Relaxed point defects in YRh2P2 (I4/mmm)

Each is one defect in a periodic cell, named by the atoms that it adds and removes. Nearby atoms may have rearranged, and its site needn't be the most stable one. Unless it was free, the lattice is the bulk crystal's, which may come from another functional.

One interstitial H atom (HP16Rh16Y8), relaxed in r2SCAN with the lattice free:
41
Lattice="-7.9734 0 0 0 -8.0419 0 0 0 9.6927" pbc="T T T"
Y -4.003 -8.015 0.002
Y -0.017 -8.037 0
Y -4.003 -3.993 0.002
Y -0.017 -3.972 0
P -5.987 -6.004 1.084
P -2.02 -6.004 1.084
P -5.997 -1.983 1.105
P -2.01 -1.983 1.105
Rh -0.017 -6.004 2.327
Rh -4.003 -6.004 2.375
Rh -4.003 -1.983 2.391
Rh -0.017 -1.983 2.443
Rh -6.002 -8.017 2.474
Rh -2.004 -8.017 2.474
Rh -6.002 -3.991 2.474
Rh -2.004 -3.991 2.474
P -4.003 -8.009 3.749
P -0.017 -7.891 3.736
P -0.017 -4.117 3.736
P -4.003 -3.999 3.749
H -0.017 -1.983 4.098
Y -5.969 -6.004 4.853
Y -2.038 -6.004 4.853
Y -5.939 -1.983 4.871
Y -2.067 -1.983 4.871
P -0.017 -8.005 5.941
P -0.017 -4.003 5.941
P -4.003 -8.012 5.955
P -4.003 -3.997 5.955
Rh -5.999 -8.02 7.236
Rh -2.008 -8.02 7.236
Rh -5.999 -3.988 7.236
Rh -2.008 -3.988 7.236
Rh -4.003 -6.004 7.322
Rh -0.017 -6.004 7.289
Rh -4.003 -1.983 7.339
Rh -0.017 -1.983 7.286
P -6.003 -6.004 8.589
P -2.004 -6.004 8.589
P -6.003 -1.983 8.599
P -2.004 -1.983 8.599
